Relaxed structures from a DFT study of these cases:
- the reaction O-H* + Hf(NMe2)4 → O-Hf(NMe2)3* + HNMe2 (Hf(NMe2)4 = tetrakis(dimethylamido)hafnium) on amorphous HfO2 with 6.7 OH per nm²
- the reaction Hf(NMe2)4 → Hf(NMe2)3* + NMe2* (Hf(NMe2)4 = tetrakis(dimethylamido)hafnium) on amorphous HfO2 with 6.7 OH per nm²
- the reaction Hf(NMe2)4 → HfC8H24N4(H)* (in which the surface's O-H bond parts, with what it took from the surface in brackets; Hf(NMe2)4 = tetrakis(dimethylamido)hafnium) on amorphous HfO2 with 6.7 OH per nm²
- tetrakis(dimethylamido)hafnium adsorbed on amorphous HfO2 with 6.7 OH per nm²

They can include metastable forms and reference structures, such as a clean host or a free molecule. Learned potentials proposed many of the starting structures, and made any amorphous part.

A slab (C8H38Hf29N4O63), relaxed in r2SCAN+rVV10 with the first 49 atoms held:
142
Lattice="11.0452 0 0 -0.3012 10.8186 0 0 0 35" pbc="T T F"
H 3.936 6.808 6
O 4.146 7.474 6.655
H 0.503 1.544 7.021
H 2.618 3.776 7.006
O 1.034 0.885 7.479
O 1.971 3.436 7.627
H 6.892 8.544 7.691
O 1.544 9.102 7.87
O 9.528 8.735 8.066
Hf 3.057 7.979 8.209
H 4.377 10.627 8.22
O 2.018 6.307 8.3
O 4.565 9.685 8.312
O 6.901 8.256 8.61
Hf -0.088 9.996 8.558
O 10.165 4.413 8.75
Hf 2.333 1.742 8.914
O 4.261 1.958 8.916
Hf 1.026 4.792 8.981
H 6.879 6.044 8.958
O 9.872 0.572 9.287
O 6.962 5.309 9.578
O 7.57 2.533 9.751
Hf 8.725 8.243 9.782
O 1.72 0.124 9.932
Hf 5.617 9.168 10.042
O 1.548 3.061 10.13
Hf 8.717 4.309 10.109
O 3.958 7.954 10.117
Hf 5.618 2.347 10.356
O 9.403 6.454 10.39
O 10.53 9.066 10.431
O 5.564 0.263 10.567
Hf 8.797 1.012 10.78
O 7.66 9.826 10.836
O 0.983 5.385 10.872
O 5.046 4.194 10.951
O 6.887 7.56 10.973
O 9.74 2.813 11.216
Hf 6.206 5.764 11.69
O 1.466 8.172 11.661
Hf 0.732 10.249 11.7
Hf -0.152 6.857 11.828
Hf 0.517 3.438 11.92
O 7.726 4.499 11.956
O 4.279 2.08 12.061
O 6.846 1.814 12.203
Hf 3.387 7.977 12.179
O 5.192 9.052 12.168
O 9.956 0.164 12.261
O 0.978 1.471 12.337
O 4.187 6.121 12.325
O 2.794 10.171 12.547
Hf 5.172 0.307 12.622
O 10.284 5.033 12.573
Hf 4.022 4.015 12.783
O 9.398 8.114 12.799
Hf 7.377 8.652 12.777
O 2.084 3.821 13.128
O 6.79 6.842 13.512
O 6.711 10.445 13.489
Hf 7.497 3.151 13.596
O 5.784 4.248 13.612
O 0.456 9.915 13.723
O 0.406 6.869 13.887
Hf 10.778 1.062 13.975
O -0.086 3.16 14.209
O 8.857 1.736 14.256
O 3.061 8.121 14.261
O 4.441 0.141 14.51
Hf 10.246 5.179 14.551
Hf 10.185 8.6 14.737
Hf 2.259 10.066 14.731
O 8.29 4.735 14.789
H 5.8 4.93 14.857
O 3.209 5.167 14.855
O 7.905 8.736 14.93
Hf 7.907 0.145 15.131
O 1.551 1.228 15.072
O 6.576 1.896 15.11
Hf 1.834 3.299 15.115
O 3.881 2.861 15.223
Hf 2.008 6.789 15.434
O 9.618 10.518 15.379
Hf 7.468 6.681 15.508
O 9.502 6.857 15.556
O 0.765 5.053 15.808
O 5.847 5.367 15.796
O 0.998 8.613 15.84
Hf 4.91 1.351 16.042
O 6.183 10.687 16.648
Hf 4.123 4.708 16.667
H 5.213 7.64 16.684
O 3.092 10.706 16.68
H 6.06 9.737 16.841
O 6.131 7.767 16.977
O 3.13 6.449 17.065
O 2.346 3.595 17.204
H 8.997 4.11 17.215
H 2.744 0.014 17.377
H 7.249 4.026 17.37
H 1.66 4.189 17.535
O 4.965 2.773 17.595
H 10.199 5.978 17.671
C 8.142 4.47 17.805
N 8.071 5.937 17.769
H 5.69 2.912 18.208
H 9.463 7.498 18.187
C 9.383 6.413 18.258
O 5.204 5.284 18.446
H 4.432 9.627 18.411
H 3.816 7.346 18.5
H 8.29 4.102 18.83
H 6.57 10.16 18.827
Hf 6.513 6.926 18.997
H 8.317 10.345 18.959
H 4.907 4.798 19.22
H 9.536 6.122 19.307
N 4.289 7.741 19.337
C 4.072 9.194 19.341
H 3.004 9.427 19.429
C 7.42 9.958 19.47
N 7.552 8.547 19.774
H 6.61 3.907 20.087
H 4.602 9.643 20.183
H 9.602 8.739 20.254
H 7.297 10.554 20.39
H 3.736 6.069 20.507
C 3.61 7.15 20.501
H 2.539 7.38 20.48
C 8.659 8.391 20.703
N 6.602 5.891 20.808
C 6.504 4.462 21.02
H 8.792 7.351 20.997
H 4.037 7.552 21.419
H 5.543 4.176 21.487
H 8.5 8.987 21.616
H 7.292 4.098 21.696
H 6.535 7.627 22
C 6.548 6.543 22.105
H 5.643 6.244 22.66
H 7.406 6.27 22.738

A slab (C6H31Hf29N3O63), relaxed in r2SCAN+rVV10 with the first 49 atoms held:
132
Lattice="11.0452 0 0 -0.3012 10.8186 0 0 0 35" pbc="T T F"
H 3.936 6.808 6
O 4.146 7.474 6.655
H 0.503 1.544 7.021
H 2.618 3.776 7.006
O 1.034 0.885 7.479
O 1.971 3.436 7.627
H 6.892 8.544 7.691
O 1.544 9.102 7.87
O 9.528 8.735 8.066
Hf 3.057 7.979 8.209
H 4.377 10.627 8.22
O 2.018 6.307 8.3
O 4.565 9.685 8.312
O 6.901 8.256 8.61
Hf -0.088 9.996 8.558
O 10.165 4.413 8.75
Hf 2.333 1.742 8.914
O 4.261 1.958 8.916
Hf 1.026 4.792 8.981
H 6.879 6.044 8.958
O 9.872 0.572 9.287
O 6.962 5.309 9.578
O 7.57 2.533 9.751
Hf 8.725 8.243 9.782
O 1.72 0.124 9.932
Hf 5.617 9.168 10.042
O 1.548 3.061 10.13
Hf 8.717 4.309 10.109
O 3.958 7.954 10.117
Hf 5.618 2.347 10.356
O 9.403 6.454 10.39
O 10.53 9.066 10.431
O 5.564 0.263 10.567
Hf 8.797 1.012 10.78
O 7.66 9.826 10.836
O 0.983 5.385 10.872
O 5.046 4.194 10.951
O 6.887 7.56 10.973
O 9.74 2.813 11.216
Hf 6.206 5.764 11.69
O 1.466 8.172 11.661
Hf 0.732 10.249 11.7
Hf -0.152 6.857 11.828
Hf 0.517 3.438 11.92
O 7.726 4.499 11.956
O 4.279 2.08 12.061
O 6.846 1.814 12.203
Hf 3.387 7.977 12.179
O 5.192 9.052 12.168
O 9.97 0.159 12.256
O 0.987 1.479 12.343
O 4.172 6.118 12.329
Hf 5.147 0.3 12.642
O 10.297 5.042 12.597
O 2.8 10.183 12.552
Hf 4.022 3.993 12.779
O 9.414 8.098 12.815
Hf 7.385 8.687 12.752
O 2.076 3.891 13.144
O 6.762 6.879 13.457
O 6.696 10.453 13.495
Hf 7.483 3.134 13.596
O 5.79 4.278 13.574
O 0.462 9.91 13.736
O 0.419 6.867 13.916
Hf 10.789 1.061 13.984
O 8.861 1.726 14.233
O -0.075 3.155 14.223
O 3.03 8.126 14.252
O 4.434 0.188 14.533
Hf 10.254 5.156 14.582
O 8.294 4.727 14.8
H 5.735 5.031 14.782
Hf 10.18 8.605 14.762
Hf 2.275 10.109 14.761
O 7.918 8.739 14.886
O 3.196 5.218 14.968
Hf 7.905 0.151 15.138
O 1.567 1.23 15.074
O 6.578 1.895 15.093
O 3.905 2.887 15.15
Hf 1.858 3.32 15.135
Hf 7.485 6.658 15.375
Hf 1.948 6.809 15.379
O 9.617 10.52 15.386
O 9.515 6.84 15.629
O 5.815 5.46 15.714
O 0.768 5.048 15.824
O 1.002 8.622 15.871
Hf 4.933 1.414 16.115
H 9.27 3.143 16.63
Hf 4.223 4.639 16.701
O 3.138 10.726 16.71
O 6.22 10.749 16.697
H 6.017 9.879 17.062
O 2.386 3.572 17.204
O 3.03 6.423 17.178
O 6.944 7.267 17.25
H 8.302 1.911 17.46
O 5.061 2.896 17.52
H 2.557 10.768 17.475
C 8.972 2.765 17.621
H 1.705 4.139 17.585
H 7.587 7.749 17.777
H 9.618 5.361 17.906
H 3.166 6.918 17.989
H 9.877 2.38 18.119
H 5.883 6.095 18.117
O 5.337 5.306 18.344
N 8.309 3.771 18.419
C 9.212 4.841 18.788
Hf 6.393 3.519 19.068
H 5.034 10.568 19.189
H 4.317 1.197 19.364
H 10.07 4.462 19.367
H 8.699 5.582 19.406
H 7.473 10.787 19.58
N 6.364 1.543 19.657
C 5.205 0.691 19.753
H 8.41 1.531 20.137
C 7.539 0.873 20.169
H 6.404 6.337 20.313
H 4.991 0.402 20.794
N 6.284 4.328 20.958
H 7.406 0.548 21.213
C 6.286 5.753 21.227
H 5.351 6.082 21.708
H 7.108 6.026 21.906
H 6.155 2.526 22.027
C 6.165 3.601 22.207
H 5.239 3.866 22.742
H 7 3.829 22.887

A slab (C6H31Hf29N3O63), relaxed in r2SCAN+rVV10 with the first 49 atoms held:
132
Lattice="11.0452 0 0 -0.3012 10.8186 0 0 0 35" pbc="T T F"
H 3.936 6.808 6
O 4.146 7.474 6.655
H 0.503 1.544 7.021
H 2.618 3.776 7.006
O 1.034 0.885 7.479
O 1.971 3.436 7.627
H 6.892 8.544 7.691
O 1.544 9.102 7.87
O 9.528 8.735 8.066
Hf 3.057 7.979 8.209
H 4.377 10.627 8.22
O 2.018 6.307 8.3
O 4.565 9.685 8.312
O 6.901 8.256 8.61
Hf -0.088 9.996 8.558
O 10.165 4.413 8.75
Hf 2.333 1.742 8.914
O 4.261 1.958 8.916
Hf 1.026 4.792 8.981
H 6.879 6.044 8.958
O 9.872 0.572 9.287
O 6.962 5.309 9.578
O 7.57 2.533 9.751
Hf 8.725 8.243 9.782
O 1.72 0.124 9.932
Hf 5.617 9.168 10.042
O 1.548 3.061 10.13
Hf 8.717 4.309 10.109
O 3.958 7.954 10.117
Hf 5.618 2.347 10.356
O 9.403 6.454 10.39
O 10.53 9.066 10.431
O 5.564 0.263 10.567
Hf 8.797 1.012 10.78
O 7.66 9.826 10.836
O 0.983 5.385 10.872
O 5.046 4.194 10.951
O 6.887 7.56 10.973
O 9.74 2.813 11.216
Hf 6.206 5.764 11.69
O 1.466 8.172 11.661
Hf 0.732 10.249 11.7
Hf -0.152 6.857 11.828
Hf 0.517 3.438 11.92
O 7.726 4.499 11.956
O 4.279 2.08 12.061
O 6.846 1.814 12.203
Hf 3.387 7.977 12.179
O 5.192 9.052 12.168
O 9.926 0.169 12.285
O 0.96 1.469 12.345
O 4.162 6.117 12.321
O 10.297 5.038 12.592
O 2.782 10.184 12.563
Hf 5.175 0.314 12.66
Hf 4.024 4.001 12.766
O 9.407 8.092 12.822
Hf 7.379 8.695 12.76
O 2.083 3.854 13.154
O 6.75 6.881 13.465
O 6.685 10.442 13.516
Hf 7.489 3.119 13.592
O 5.793 4.298 13.551
O 0.438 9.898 13.737
O 0.418 6.855 13.913
Hf 10.755 1.049 14.001
O -0.079 3.149 14.221
O 3.025 8.11 14.248
O 8.852 1.744 14.351
O 4.437 0.11 14.551
Hf 10.254 5.144 14.574
O 8.298 4.715 14.796
H 5.796 4.918 14.778
Hf 10.156 8.599 14.772
Hf 2.254 10.091 14.759
O 6.457 1.914 14.905
O 3.213 5.206 14.948
O 7.908 8.723 14.901
O 1.548 1.217 15.079
Hf 1.86 3.287 15.14
Hf 7.866 0.139 15.202
O 3.902 2.88 15.249
Hf 7.469 6.646 15.367
Hf 1.942 6.804 15.366
O 9.61 10.501 15.418
O 9.506 6.821 15.629
O 5.873 5.33 15.736
O 0.779 5.037 15.818
O 1.002 8.602 15.873
Hf 5.005 1.291 16.113
Hf 4.215 4.596 16.637
O 3.079 10.733 16.721
O 6.627 0.158 16.762
H 8.809 2.664 17.116
O 2.374 3.582 17.237
H 9.708 4.185 17.156
O 3.06 6.391 17.153
O 6.836 7.256 17.208
H 2.721 0.06 17.405
H 6.845 8.194 17.425
O 5.113 2.819 17.577
H 1.709 4.198 17.569
C 9.251 3.409 17.784
H 3.281 6.925 17.918
H 5.866 6.121 18.057
H 10.075 2.934 18.342
O 5.347 5.319 18.348
H 6.914 0.87 18.369
N 8.257 3.975 18.663
H 9.089 5.921 18.724
Hf 6.309 3.577 18.994
H 4.733 0.801 19.284
N 6.786 1.284 19.313
C 8.753 5.124 19.401
H 8.857 1.441 19.64
C 5.62 0.585 19.881
H 5.475 10.32 19.89
H 7.959 5.556 20.028
C 7.984 0.996 20.113
H 9.588 4.856 20.066
H 3.751 3.497 20.225
H 7.84 10.735 20.214
H 5.45 0.938 20.899
N 5.722 3.702 20.937
H 7.868 1.426 21.11
C 4.291 3.685 21.16
H 3.928 4.646 21.556
H 3.992 2.9 21.871
H 7.54 3.964 21.945
C 6.466 3.94 22.148
H 6.193 4.898 22.618
H 6.289 3.153 22.899

A slab (C8H38Hf29N4O63), relaxed in r2SCAN+rVV10 with the first 49 atoms held:
142
Lattice="11.0452 0 0 -0.3012 10.8186 0 0 0 35" pbc="T T F"
H 3.936 6.808 6
O 4.147 7.473 6.655
H 0.503 1.544 7.021
H 2.618 3.776 7.005
O 1.034 0.885 7.479
O 1.971 3.436 7.627
H 6.892 8.544 7.691
O 1.544 9.102 7.869
O 9.528 8.735 8.066
Hf 3.057 7.979 8.209
H 4.377 10.627 8.22
O 2.018 6.307 8.3
O 4.565 9.685 8.311
O 6.901 8.257 8.61
Hf -0.088 9.996 8.559
O 10.165 4.413 8.75
Hf 2.333 1.742 8.914
O 4.261 1.958 8.916
Hf 1.026 4.792 8.981
H 6.879 6.044 8.958
O 9.872 0.572 9.287
O 6.962 5.309 9.578
O 7.571 2.533 9.751
Hf 8.725 8.243 9.782
O 1.72 0.124 9.932
Hf 5.617 9.168 10.042
O 1.548 3.061 10.13
Hf 8.717 4.309 10.109
O 3.958 7.954 10.117
Hf 5.618 2.347 10.356
O 9.403 6.454 10.389
O 10.53 9.066 10.431
O 5.564 0.263 10.567
Hf 8.797 1.012 10.78
O 7.66 9.826 10.836
O 0.983 5.385 10.872
O 5.046 4.194 10.951
O 6.887 7.56 10.973
O 9.74 2.813 11.216
Hf 6.206 5.764 11.69
O 1.466 8.172 11.661
Hf 0.733 10.249 11.7
Hf -0.152 6.857 11.828
Hf 0.517 3.438 11.92
O 7.726 4.499 11.956
O 4.279 2.079 12.061
O 6.846 1.814 12.203
Hf 3.387 7.977 12.179
O 5.192 9.052 12.168
O 10.014 0.193 12.193
O 1.039 1.5 12.325
O 4.202 6.136 12.337
O 2.802 10.179 12.541
Hf 5.243 0.297 12.642
O 10.258 5.055 12.558
Hf 4.036 3.958 12.798
Hf 7.345 8.619 12.752
O 9.354 8.177 12.929
O 2.074 4.021 13.12
Hf 7.477 3.192 13.613
O 5.796 4.34 13.583
O 6.848 6.937 13.62
O 0.457 9.905 13.709
O 6.748 10.309 13.681
Hf 10.772 1.082 13.915
O 0.413 6.87 13.87
O -0.069 3.16 14.125
O 8.85 1.778 14.238
O 3.013 8.137 14.251
O 4.441 0.151 14.492
Hf 10.211 5.146 14.54
Hf 2.241 10.107 14.698
O 8.285 4.659 14.835
Hf 10.165 8.612 14.835
O 3.853 2.842 14.871
H 5.731 4.986 14.898
O 1.514 1.248 15.053
O 6.553 1.947 15.149
Hf 1.836 3.327 15.054
O 3.209 5.28 15.059
O 9.617 10.543 15.207
Hf 7.947 0.282 15.304
Hf 1.886 6.816 15.327
O 9.551 6.801 15.54
O 0.768 5.005 15.745
O 0.973 8.652 15.848
O 8.027 8.781 15.843
O 5.79 5.336 15.856
Hf 7.522 6.552 15.857
Hf 4.799 1.479 15.958
H 5.388 9.795 16.112
O 5.889 10.516 16.519
O 3.333 0.007 16.647
H 9.445 4.163 16.778
Hf 4.1 4.86 16.842
O 2.48 3.447 17.123
O 2.767 6.54 17.203
O 6.249 7.622 17.2
H 2.675 0.143 17.335
H 10.555 0.081 17.384
H 10.194 1.804 17.437
O 5.072 3.024 17.446
N 8.484 0.538 17.527
H 10.28 8.654 17.55
H 6.015 3.207 17.559
H 7.803 2.543 17.741
H 1.766 3.818 17.655
C 9.374 4.792 17.675
N 8.188 5.63 17.659
C 9.896 0.819 17.83
H 10.307 5.368 17.758
H 5.674 7.072 17.777
Hf 7.386 9.267 17.912
H 2.859 7.002 18.04
C 7.693 1.559 18.224
H 6.641 1.282 18.266
H 4.312 8.862 18.307
H 9.351 4.084 18.514
O 4.71 5.751 18.555
C 10.233 8.462 18.622
H 10.559 7.422 18.771
H 10.06 0.832 18.916
C 7.735 5.73 19.03
H 5.357 5.304 19.108
H -0.063 9.12 19.09
H 7.01 6.527 19.182
N 8.904 8.682 19.15
H 8.03 1.679 19.262
C 4.553 9.339 19.258
H 3.975 10.275 19.307
H 7.293 4.778 19.395
N 5.973 9.594 19.363
H 8.57 5.941 19.71
H 4.196 8.691 20.074
H 5.991 0.478 20.585
C 8.908 8.467 20.583
C 6.255 10.351 20.566
H 7.315 10.6 20.641
H 9.431 7.535 20.837
H 7.894 8.393 20.973
H 9.43 9.276 21.118
H 5.979 9.794 21.475

A slab (C8H38Hf29N4O63), relaxed in r2SCAN+rVV10 with the first 49 atoms held:
142
Lattice="11.0452 0 0 -0.3012 10.8186 0 0 0 35" pbc="T T F"
H 3.936 6.808 6
O 4.146 7.474 6.655
H 0.503 1.544 7.021
H 2.618 3.776 7.006
O 1.034 0.885 7.479
O 1.971 3.436 7.627
H 6.892 8.544 7.691
O 1.544 9.102 7.87
O 9.528 8.735 8.066
Hf 3.057 7.979 8.209
H 4.377 10.627 8.22
O 2.018 6.307 8.3
O 4.565 9.685 8.312
O 6.901 8.256 8.61
Hf -0.088 9.996 8.558
O 10.165 4.413 8.75
Hf 2.333 1.742 8.914
O 4.261 1.958 8.916
Hf 1.026 4.792 8.981
H 6.879 6.044 8.958
O 9.872 0.572 9.287
O 6.962 5.309 9.578
O 7.57 2.533 9.751
Hf 8.725 8.243 9.782
O 1.72 0.124 9.932
Hf 5.617 9.168 10.042
O 1.548 3.061 10.13
Hf 8.717 4.309 10.109
O 3.958 7.954 10.117
Hf 5.618 2.347 10.356
O 9.403 6.454 10.39
O 10.53 9.066 10.431
O 5.564 0.263 10.567
Hf 8.797 1.012 10.78
O 7.66 9.826 10.836
O 0.983 5.385 10.872
O 5.046 4.194 10.951
O 6.887 7.56 10.973
O 9.74 2.813 11.216
Hf 6.206 5.764 11.69
O 1.466 8.172 11.661
Hf 0.732 10.249 11.7
Hf -0.152 6.857 11.828
Hf 0.517 3.438 11.92
O 7.726 4.499 11.956
O 4.279 2.08 12.061
O 6.846 1.814 12.203
Hf 3.387 7.977 12.179
O 5.192 9.052 12.168
O 9.958 0.164 12.261
O 0.98 1.473 12.338
O 4.186 6.123 12.327
O 2.798 10.176 12.548
Hf 5.162 0.303 12.624
O 10.289 5.035 12.579
Hf 4.024 4.007 12.789
O 9.4 8.114 12.793
Hf 7.376 8.66 12.778
O 2.08 3.836 13.127
O 6.789 6.846 13.504
O 6.695 10.448 13.507
Hf 7.506 3.151 13.588
O 5.796 4.255 13.588
O 0.457 9.921 13.725
O 0.407 6.875 13.892
Hf 10.778 1.063 13.977
O 8.854 1.727 14.25
O -0.085 3.16 14.211
O 3.059 8.134 14.263
O 4.433 0.17 14.519
Hf 10.253 5.182 14.559
Hf 10.177 8.605 14.732
Hf 2.258 10.08 14.74
O 8.3 4.729 14.786
H 5.798 4.897 14.832
O 3.199 5.198 14.853
O 7.925 8.743 14.913
Hf 7.908 0.146 15.145
O 1.555 1.236 15.074
O 6.587 1.933 15.135
Hf 1.841 3.302 15.108
O 3.896 2.89 15.165
Hf 1.993 6.811 15.428
O 9.62 10.525 15.387
Hf 7.469 6.658 15.489
O 9.507 6.862 15.564
O 0.772 5.052 15.814
O 5.848 5.327 15.775
O 0.998 8.631 15.845
Hf 4.92 1.382 16.038
H 5.209 7.681 16.555
Hf 4.109 4.759 16.658
O 3.097 10.719 16.685
O 6.183 10.727 16.669
O 6.125 7.756 16.866
H 6.06 9.794 16.925
O 3.13 6.477 17.061
O 2.354 3.591 17.21
H 7.136 4.008 17.286
H 8.887 4.003 17.352
H 2.461 10.78 17.402
H 1.657 4.179 17.528
O 4.858 2.739 17.667
H 10.14 5.836 17.714
N 8.013 5.9 17.717
H 8.341 9.129 17.65
C 7.986 4.431 17.814
H 9.477 7.375 18.233
H 4.164 2.613 18.322
C 9.322 6.299 18.277
O 5.158 5.285 18.473
H 3.78 7.369 18.46
H 4.535 9.655 18.477
H 7.936 10.57 18.589
H 5.611 4.457 18.684
C 8.272 9.526 18.668
H 7.972 4.102 18.864
Hf 6.47 6.957 18.922
H 9.294 9.54 19.081
H 9.412 5.976 19.323
N 4.271 7.732 19.301
C 4.087 9.189 19.351
H 3.02 9.441 19.374
N 7.375 8.734 19.484
H 4.559 9.589 20.248
H 3.63 6.024 20.337
C 3.604 7.104 20.454
H 2.561 7.431 20.522
N 6.824 6.008 20.738
H 6.769 10.374 20.675
H 5.268 4.579 20.753
C 7.205 9.368 20.775
H 8.529 7.17 21.179
C 6.145 4.87 21.329
H 8.165 9.489 21.302
H 6.81 3.995 21.406
H 4.122 7.375 21.375
H 6.551 8.774 21.419
C 7.949 6.348 21.596
H 8.624 5.487 21.719
H 5.807 5.096 22.353
H 7.617 6.636 22.605
